Relaxed surfaces of InSbO4 (Cmmm)

Miller indices refer to the conventional cell with roughly a = 6.7 Å, b = 6.8 Å, c = 3.2 Å. A slab's termination, or an adsorbate's site, needn't be the most stable one. Unless it was free, the lattice is the bulk crystal's, which may come from another functional.

A (100) slab (4 In, 16 O and 4 Sb atoms), relaxed in r2SCAN+rVV10:
24
Lattice="3.1848 0 0 0 6.6403 0 0 0 27.2717" pbc="T T F"
O 0 0 7.081
Sb 1.592 0 8.264
O 1.592 1.982 8.322
O 1.592 4.658 8.322
In 0 3.32 8.589
O 0 0 9.626
O 0 3.32 10.711
In 0 0 11.789
O 1.592 1.387 11.915
O 1.592 5.253 11.915
Sb 1.592 3.32 11.999
O 0 3.32 13.247
O 0 0 14.025
Sb 1.592 0 15.273
O 1.592 1.933 15.356
O 1.592 4.707 15.356
In 0 3.32 15.483
O 0 0 16.561
O 0 3.32 17.646
In 0 0 18.683
O 1.592 1.338 18.95
O 1.592 5.302 18.95
Sb 1.592 3.32 19.008
O 0 3.32 20.19

A (100) slab (6 In, 24 O and 6 Sb atoms), relaxed in r2SCAN+rVV10 with the first 12 atoms held:
36
Lattice="3.1848 0 0 0 6.6403 0 0 0 34.2006" pbc="T T F"
O 0 0 14.099
Sb 1.592 0 15.368
O 1.592 1.937 15.368
In 0 3.32 15.368
O 1.592 4.703 15.368
O 0 0 16.637
O 0 3.32 17.563
In 0 0 18.833
O 1.592 1.383 18.833
Sb 1.592 3.32 18.833
O 1.592 5.257 18.833
O 0 3.32 20.102
O 0 0 7.115
Sb 1.592 0 8.299
O 1.592 1.983 8.323
O 1.592 4.658 8.323
In 0 3.32 8.554
O 0 0 9.662
O 0 3.32 10.677
In 0 0 11.853
O 1.592 1.389 11.915
O 1.592 5.251 11.915
Sb 1.592 3.32 11.951
O 0 3.32 13.196
O 0 0 21.004
Sb 1.592 0 22.249
O 1.592 1.931 22.286
In 0 3.32 22.348
O 1.592 4.709 22.286
O 0 0 23.524
O 0 3.32 24.539
In 0 0 25.647
O 1.592 1.337 25.877
Sb 1.592 3.32 25.902
O 1.592 5.303 25.877
O 0 3.32 27.086
